Relaxed surfaces of TiLi2ZnNi2O6 (C2/m)

Miller indices refer to the conventional cell with roughly a = 5.1 Å, b = 8.8 Å, c = 5.0 Å, beta = 109.4°. A slab's termination, or an adsorbate's site, needn't be the most stable one. Unless it was free, the lattice is the bulk crystal's, which may come from another functional.

A (131) slab (20 Li, 20 Ni, 60 O, 10 Ti and 10 Zn atoms), relaxed in r2SCAN:
120
Lattice="8.8917 0 0 3.0972 11.6512 0 0 0 23.1107" pbc="T T F"
O 5.842 2.823 7.312
O 2.945 8.649 7.312
O 5.877 0.037 7.422
O 3.152 0.116 7.381
Li 1.457 1.416 7.4
Li 7.471 1.401 7.383
O 3.117 2.925 7.373
Zn 7.429 4.374 7.372
O 6.039 5.717 7.399
O 2.98 5.862 7.422
O 9.146 5.942 7.381
Li 4.574 7.226 7.383
Li 7.451 7.241 7.4
O 9.112 8.75 7.373
Zn 4.531 10.2 7.371
O 3.142 11.543 7.399
O 8.924 3.049 7.498
Ni 1.599 4.386 7.456
Ni 4.533 4.407 7.487
O 6.027 8.875 7.498
Ni 7.594 10.212 7.456
Ni 10.528 10.233 7.487
Ti 4.436 1.597 7.597
Ti 10.43 7.423 7.597
Ni 0.074 0.031 9.445
Ti 8.942 2.973 9.438
Ni 6.068 5.856 9.445
Ti 6.045 8.799 9.438
Ni 2.967 0.078 9.496
Zn 5.99 0.055 9.456
O 4.461 1.532 9.453
O 1.461 1.569 9.463
O 7.556 1.59 9.494
Li 2.978 3.014 9.543
Li 6.042 3.008 9.527
O 1.47 4.389 9.476
O 7.582 4.393 9.511
Zn 3.093 5.88 9.457
Ni 8.962 5.904 9.496
O 4.658 7.415 9.493
O 7.456 7.395 9.463
O 10.455 7.358 9.453
Li 3.145 8.833 9.527
Li 8.973 8.839 9.544
O 4.684 10.218 9.511
O 7.464 10.214 9.476
O 4.562 4.433 9.568
O 10.557 10.258 9.568
O 8.838 0.031 11.527
O 6.052 0.084 11.515
O 8.967 2.966 11.501
O 3.155 5.91 11.516
O 5.941 5.857 11.527
O 6.069 8.791 11.501
O 3.02 0.155 11.61
Ni 4.519 1.543 11.561
Zn 1.547 1.56 11.555
Ni 7.468 1.578 11.55
O 5.934 3.037 11.595
O 3.148 3.089 11.584
Li 1.546 4.48 11.553
Ti 4.545 4.473 11.556
Li 7.543 4.467 11.558
O 9.015 5.981 11.61
Ni 4.571 7.403 11.55
Zn 7.542 7.386 11.555
Ni 10.513 7.369 11.561
O 3.037 8.862 11.595
O 9.143 8.915 11.583
Li 4.646 10.292 11.558
Li 7.54 10.305 11.553
Ti 10.539 10.299 11.555
O 4.527 4.513 13.543
O 10.521 10.339 13.543
Li 0.117 0.106 13.567
Li 5.944 0.113 13.584
O 4.431 1.531 13.617
O 1.633 1.551 13.648
Ni 9.019 3.042 13.614
O 1.508 4.553 13.6
O 7.62 4.558 13.635
Li 3.047 5.938 13.583
Li 6.111 5.932 13.567
O 7.628 7.377 13.648
O 10.426 7.356 13.617
Ni 6.122 8.868 13.614
O 4.723 10.383 13.635
O 7.502 10.379 13.6
Ti 3.044 0.147 13.673
O 7.526 1.589 13.658
Ni 3.021 3.09 13.665
Zn 5.996 3.066 13.655
Ti 9.039 5.972 13.673
O 4.628 7.414 13.658
Zn 3.099 8.891 13.654
Ni 9.016 8.915 13.665
Ti 7.551 1.524 15.513
Ti 4.653 7.349 15.513
O 3.063 0.071 15.612
Ni 4.556 4.539 15.624
O 9.057 5.897 15.612
Ni 10.551 10.365 15.624
O 8.87 0.196 15.738
Li 1.638 1.705 15.711
Li 4.515 1.72 15.728
O 8.835 3.004 15.73
O 6.109 3.084 15.689
O 3.051 3.229 15.711
Zn 1.661 4.572 15.74
Ni 7.49 4.56 15.655
O 5.972 6.022 15.738
Li 7.632 7.531 15.71
Li 10.51 7.546 15.727
O 5.938 8.83 15.73
O 3.212 8.91 15.688
O 9.045 9.055 15.711
Ni 4.593 10.386 15.655
Zn 7.655 10.398 15.739
O 6.144 0.298 15.798
O 3.247 6.123 15.799

A (10-1) slab (20 Li, 20 Ni, 60 O, 10 Ti and 10 Zn atoms), relaxed in r2SCAN:
120
Lattice="8.7924 0 0 0 11.6504 0 0 0 23.2908" pbc="T T F"
O 0 0.078 7.408
O 3.029 2.917 7.379
O 5.763 2.917 7.379
Li 1.4 4.379 7.409
Li 7.393 4.379 7.409
O 0 5.903 7.408
O 3.029 8.742 7.379
O 5.763 8.742 7.379
Li 1.4 10.204 7.409
Li 7.393 10.204 7.409
Ni 1.476 1.409 7.484
Zn 4.396 1.383 7.509
Ni 7.317 1.409 7.484
O 3.01 5.718 7.455
O 5.783 5.718 7.455
Ni 1.476 7.235 7.484
Zn 4.396 7.208 7.509
Ni 7.317 7.235 7.484
O 3.01 11.543 7.455
O 5.783 11.543 7.455
O 0 2.835 7.612
Ti 4.396 4.21 7.629
O 0 8.66 7.612
Ti 4.396 10.035 7.629
O 1.434 1.421 9.517
O 7.359 1.421 9.517
Ti 0 2.854 9.53
O 4.396 4.272 9.469
Zn 0 5.744 9.467
Ni 2.874 5.735 9.539
Ni 5.918 5.735 9.539
O 1.434 7.246 9.517
O 7.359 7.246 9.517
Ti 0 8.679 9.53
O 4.396 10.097 9.469
Zn 0 11.57 9.467
Ni 2.874 11.56 9.539
Ni 5.918 11.56 9.539
Li 2.881 2.779 9.587
Li 5.912 2.779 9.587
O 1.421 4.224 9.593
O 7.371 4.224 9.593
Li 2.881 8.604 9.587
Li 5.911 8.604 9.587
O 1.421 10.049 9.593
O 7.371 10.049 9.593
O 4.396 1.312 9.676
O 4.396 7.137 9.676
O 0 2.79 11.538
O 0 8.616 11.538
Li 1.423 1.302 11.645
Ti 4.396 1.302 11.645
Li 7.369 1.302 11.645
Ni 1.48 4.215 11.645
Zn 4.396 4.215 11.645
Ni 7.313 4.215 11.645
O 2.993 5.717 11.602
O 5.799 5.717 11.602
Li 1.423 7.127 11.645
Ti 4.396 7.127 11.645
Li 7.369 7.127 11.645
Ni 1.48 10.04 11.645
Zn 4.396 10.04 11.645
Ni 7.313 10.04 11.645
O 2.993 11.542 11.602
O 5.799 11.542 11.602
O 2.993 2.713 11.689
O 5.799 2.713 11.689
O 2.993 8.538 11.689
O 5.799 8.538 11.689
O 0 5.639 11.753
O 0 11.464 11.753
O 4.396 1.293 13.615
O 4.396 7.118 13.615
O 1.421 4.206 13.698
O 7.371 4.206 13.698
Li 2.881 5.651 13.704
Li 5.912 5.651 13.704
O 1.421 10.031 13.698
O 7.371 10.031 13.698
Li 2.881 11.476 13.704
Li 5.911 11.476 13.704
O 1.434 1.183 13.774
O 7.359 1.183 13.774
Zn 0 2.685 13.824
Ni 2.874 2.695 13.752
Ni 5.918 2.695 13.752
O 4.396 4.158 13.822
Ti 0 5.576 13.761
O 1.434 7.008 13.774
O 7.359 7.008 13.774
Zn 0 8.51 13.824
Ni 2.874 8.52 13.752
Ni 5.918 8.52 13.752
O 4.396 9.983 13.822
Ti 0 11.401 13.761
Ti 4.396 4.22 15.662
O 0 5.595 15.679
Ti 4.396 10.045 15.662
O 0 11.42 15.679
Ni 1.476 1.195 15.807
Zn 4.396 1.222 15.781
Ni 7.317 1.195 15.807
O 3.01 2.712 15.836
O 5.783 2.712 15.836
Ni 1.476 7.02 15.807
Zn 4.396 7.047 15.781
Ni 7.317 7.02 15.807
O 3.01 8.537 15.836
O 5.783 8.537 15.836
O 0 2.526 15.882
Li 1.4 4.051 15.881
Li 7.393 4.051 15.881
O 3.029 5.513 15.912
O 5.763 5.513 15.912
O 0 8.352 15.882
Li 1.4 9.876 15.881
Li 7.393 9.876 15.881
O 3.029 11.338 15.912
O 5.763 11.338 15.912
